Relaxed point defects in RbNbS2O9 (Pnma)

Each is one defect in a periodic cell, named by the atoms that it adds and removes. Nearby atoms may have rearranged, and its site needn't be the most stable one. Unless it was free, the lattice is the bulk crystal's, which may come from another functional.

P in place of one S atom (Nb8O72PRb8S15, charge -1), loosely relaxed in r2SCAN:
104
Lattice="0 5.2071 -8.8605 0 -5.2071 -8.8605 -17.0766 0 0" pbc="T T T"
O -13.319 -0.118 -17.195
O -10.533 -0.135 -16.364
O -0.153 -1.296 -15.43
O -12.435 1.299 -14.955
O -2.087 -0.127 -14.675
Rb -7.645 1.299 -14.626
S -1.155 -1.3 -14.406
O -14.375 -1.308 -14.328
Nb -3.288 1.302 -13.941
O -4.822 -0.103 -13.844
P -11.801 1.299 -13.579
O -16.459 1.303 -13.504
O -10.315 1.292 -13.495
S -5.281 -1.303 -13.057
O -6.714 -1.307 -13.014
O -0.739 -1.305 -13.043
O -12.307 -2.706 -12.787
O -12.382 0.071 -12.784
O -12.362 2.543 -12.795
Nb -13.82 -1.258 -12.688
O -2.799 1.302 -12.289
S -15.996 1.301 -12.15
O -15.009 -2.729 -11.888
Rb -9.75 -1.223 -11.873
O -15.1 0.105 -11.897
O -15.075 2.479 -11.903
O -4.601 -1.301 -11.771
O -16.994 1.312 -11.116
O -8.387 -3.905 -11.001
O -8.39 1.303 -10.954
O -13.139 -1.291 -10.408
O -13.134 3.892 -10.412
O -6.459 -2.73 -10.23
Rb -0.969 -1.315 -10.227
O -6.452 0.126 -10.226
O -6.451 2.477 -10.224
Rb -0.975 3.922 -10.226
S -7.396 -3.905 -9.969
O -11.284 1.297 -9.894
S -7.378 1.302 -9.943
O -11.303 -3.904 -9.835
Nb -5.253 -1.305 -9.501
Nb -5.253 3.91 -9.501
O -3.711 -2.705 -9.418
O -3.715 0.101 -9.416
O -3.714 2.503 -9.414
O -15.226 -1.286 -9.117
S -13.79 -1.296 -9.113
O -9.195 -1.281 -9.13
O -15.224 3.888 -9.124
S -13.788 3.896 -9.117
O -9.195 3.882 -9.136
O -7.821 -3.906 -8.608
S -3.252 -3.905 -8.629
O -1.82 -3.905 -8.581
O -7.778 1.301 -8.574
S -3.256 1.301 -8.628
O -1.823 1.3 -8.578
O -13.32 -2.489 -8.332
O -13.31 -0.096 -8.33
O -13.31 2.697 -8.334
Nb -11.793 -3.906 -8.164
Nb -11.775 1.3 -8.24
S -9.628 -1.292 -7.769
O -5.728 -1.302 -7.846
S -9.627 3.893 -7.775
O -5.727 3.908 -7.846
O -10.535 -2.47 -7.498
O -10.563 -0.118 -7.502
O -10.563 2.72 -7.508
Rb -15.905 1.302 -7.363
Rb -15.85 -3.905 -7.348
O -3.938 -3.905 -7.346
O -3.941 1.301 -7.344
O -8.619 -1.272 -6.75
O -8.617 3.873 -6.757
O -0.153 -1.306 -6.569
O -12.481 1.303 -6.001
O -2.086 -2.477 -5.815
O -2.08 -0.124 -5.819
Rb -7.554 1.302 -5.759
O -2.079 2.726 -5.821
O -14.373 -1.298 -5.467
S -1.154 -1.304 -5.544
Nb -3.278 1.302 -5.081
O -4.821 -2.501 -4.984
O -4.816 -0.101 -4.981
O -4.815 2.704 -4.982
S -11.834 1.303 -4.694
O -10.397 1.301 -4.712
O -16.389 1.299 -4.63
O -6.714 -1.298 -4.153
S -5.281 -1.302 -4.196
O -0.738 -1.3 -4.181
O -12.311 0.109 -3.923
Nb -13.815 -1.347 -3.83
O -2.784 1.303 -3.43
S -15.924 1.298 -3.276
Rb -9.743 -1.38 -3.017
O -15.016 0.112 -3.027
O -4.601 -1.303 -2.91
O -16.928 1.301 -2.244
O -6.459 0.126 -1.371
O -3.712 0.103 -0.558

P in place of one S atom (Nb8O72PRb8S15, charge +1), loosely relaxed in r2SCAN:
104
Lattice="0 5.2071 -8.8605 0 -5.2071 -8.8605 -17.0766 0 0" pbc="T T T"
O -13.277 -0.069 -17.061
O -10.539 -0.111 -16.517
O -0.079 -1.329 -15.407
Rb -7.168 1.303 -14.913
O -1.991 -0.115 -14.666
O -11.871 1.301 -14.674
S -1.084 -1.307 -14.387
O -14.28 -1.069 -14.167
O -10.489 1.305 -13.877
Nb -3.191 1.302 -13.905
O -4.716 -0.108 -13.817
O -16.251 1.302 -13.415
O -6.658 -1.28 -13.063
P -11.87 1.302 -13.09
S -5.223 -1.301 -13.049
O -0.658 -1.296 -13.024
O -12.365 -2.714 -12.747
Nb -13.89 -1.337 -12.504
O -12.237 2.578 -12.45
O -12.232 0.023 -12.45
O -2.71 1.303 -12.25
Rb -9.456 -1.424 -12.016
S -15.913 1.303 -12.031
O -15.15 -2.73 -11.93
O -4.591 -1.312 -11.74
O -14.99 0.128 -11.701
O -14.996 2.483 -11.702
O -8.439 1.302 -11.153
O -16.968 1.301 -11.063
O -6.522 -2.727 -10.28
O -13.171 -1.41 -10.309
Rb -1.195 -1.308 -10.275
O -6.533 0.121 -10.327
O -6.53 2.48 -10.327
Rb -1.194 3.91 -10.276
O -13.172 4.015 -10.31
O -11.36 -3.906 -10.073
S -7.467 1.301 -10.094
S -7.445 -3.907 -10.043
O -11.381 1.303 -9.894
Nb -5.344 -1.286 -9.516
Nb -5.342 3.889 -9.518
O -3.836 -2.705 -9.362
O -3.817 0.106 -9.38
O -3.815 2.497 -9.378
O -9.193 -1.221 -9.203
O -9.193 3.825 -9.203
O -15.242 -1.406 -8.999
S -13.811 -1.364 -9.001
O -15.242 4.012 -8.999
S -13.811 3.969 -9.002
O -7.927 -3.906 -8.7
O -7.938 1.301 -8.748
S -3.35 -3.905 -8.59
O -1.916 -3.905 -8.593
S -3.334 1.301 -8.597
O -1.901 1.301 -8.592
Nb -11.724 -3.904 -8.398
O -13.353 -0.125 -8.281
O -13.354 2.729 -8.283
O -13.278 -2.535 -8.2
Nb -11.823 1.302 -8.228
O -5.882 -1.269 -7.875
O -5.881 3.872 -7.877
S -9.638 -1.275 -7.85
S -9.638 3.879 -7.85
O -10.54 -2.491 -7.656
Rb -16.107 1.302 -7.576
O -10.601 -0.134 -7.545
O -10.602 2.739 -7.545
Rb -16.106 -3.905 -7.392
O -3.986 -3.905 -7.281
O -3.978 1.301 -7.294
O -8.663 -1.3 -6.802
O -8.663 3.904 -6.802
O -0.079 -1.274 -6.547
O -12.511 1.303 -5.973
Rb -7.273 1.303 -6.048
O -1.99 -2.49 -5.807
O -2.028 -0.131 -5.783
O -2.027 2.733 -5.784
S -1.084 -1.297 -5.527
O -14.281 -1.533 -5.307
O -4.716 -2.495 -4.958
O -4.757 -0.1 -4.963
Nb -3.224 1.301 -5.043
O -4.755 2.704 -4.964
O -16.463 1.302 -4.73
S -11.873 1.302 -4.668
O -10.439 1.305 -4.67
O -6.658 -1.325 -4.203
S -5.224 -1.303 -4.19
O -0.658 -1.309 -4.164
O -12.361 0.108 -3.889
Nb -13.891 -1.263 -3.647
S -16.083 1.303 -3.359
O -2.764 1.302 -3.382
Rb -9.458 -1.178 -3.157
O -15.143 0.135 -3.071
O -4.591 -1.292 -2.88
O -0.015 1.301 -2.351
O -8.422 1.301 -2.233
O -6.523 0.12 -1.421
O -3.836 0.104 -0.504

P in place of one S atom (Nb8O72PRb8S15, atomic moments summing to 0.9 μB), loosely relaxed in r2SCAN:
104
Lattice="0 5.2071 -8.8605 0 -5.2071 -8.8605 -17.0766 0 0" pbc="T T T"
O -13.308 -0.096 -17.183
O -10.55 -0.122 -16.44
O -0.139 -1.302 -15.421
O -12.282 1.298 -14.901
O -2.067 -0.124 -14.666
Rb -7.409 1.3 -14.734
S -1.141 -1.302 -14.397
O -14.355 -1.306 -14.301
Nb -3.264 1.302 -13.92
O -4.8 -0.103 -13.826
O -16.416 1.302 -13.527
O -10.312 1.292 -13.55
P -11.845 1.302 -13.449
O -6.699 -1.303 -13.009
S -5.265 -1.302 -13.041
O -0.719 -1.302 -13.034
O -12.311 -2.705 -12.777
Nb -13.846 -1.305 -12.65
O -12.336 0.062 -12.708
O -12.32 2.553 -12.717
O -2.772 1.302 -12.268
S -15.979 1.3 -12.165
O -15.041 -2.736 -11.88
Rb -9.614 -1.351 -11.9
O -15.066 0.112 -11.904
O -15.046 2.474 -11.908
O -4.591 -1.299 -11.752
O -16.977 1.308 -11.134
O -8.388 -3.905 -11.021
O -8.413 1.303 -10.988
O -13.15 -1.312 -10.396
O -13.147 3.915 -10.398
O -6.467 -2.728 -10.242
Rb -1.056 -1.295 -10.242
O -6.475 0.124 -10.244
O -6.474 2.478 -10.241
Rb -1.059 3.901 -10.241
O -11.312 -3.904 -9.962
S -7.395 -3.906 -9.986
S -7.401 1.302 -9.971
O -11.311 1.296 -9.901
Nb -5.273 -1.298 -9.495
Nb -5.272 3.902 -9.494
O -3.739 -2.705 -9.395
O -3.738 0.104 -9.394
O -3.736 2.501 -9.392
O -15.231 -1.315 -9.099
S -13.797 -1.311 -9.097
O -9.173 -1.261 -9.137
O -15.23 3.917 -9.102
S -13.796 3.912 -9.1
O -9.173 3.863 -9.142
O -7.839 -3.906 -8.63
S -3.277 -3.905 -8.608
O -1.844 -3.906 -8.57
O -7.813 1.301 -8.605
S -3.273 1.302 -8.605
O -1.839 1.301 -8.568
Nb -11.766 -3.906 -8.297
O -13.311 -2.512 -8.322
O -13.32 -0.11 -8.321
O -13.32 2.71 -8.325
Nb -11.79 1.3 -8.245
S -9.634 -1.291 -7.786
O -5.768 -1.302 -7.844
S -9.633 3.892 -7.792
O -5.767 3.908 -7.843
O -10.552 -2.482 -7.576
Rb -16.03 -3.905 -7.459
O -10.574 -0.125 -7.517
O -10.575 2.728 -7.522
Rb -15.979 1.302 -7.403
O -3.954 -3.905 -7.321
O -3.95 1.301 -7.319
O -8.657 -1.305 -6.738
O -8.655 3.904 -6.744
O -0.138 -1.3 -6.559
O -12.484 1.304 -5.996
O -2.066 -2.48 -5.805
O -2.067 -0.124 -5.804
Rb -7.477 1.302 -5.826
O -2.067 2.727 -5.805
S -1.14 -1.301 -5.535
O -14.353 -1.302 -5.441
Nb -3.265 1.302 -5.058
O -4.798 -2.5 -4.967
O -4.8 -0.102 -4.962
O -4.799 2.706 -4.964
S -11.838 1.304 -4.692
O -10.402 1.298 -4.708
O -16.417 1.3 -4.631
S -5.265 -1.303 -4.18
O -0.719 -1.302 -4.173
O -6.699 -1.304 -4.149
O -12.321 0.112 -3.912
Nb -13.843 -1.301 -3.792
O -2.769 1.302 -3.407
S -15.972 1.298 -3.275
Rb -9.611 -1.252 -3.046
O -15.054 0.115 -3.019
O -4.591 -1.306 -2.891
O -16.966 1.303 -2.24
O -6.468 0.123 -1.383
O -3.741 0.104 -0.536
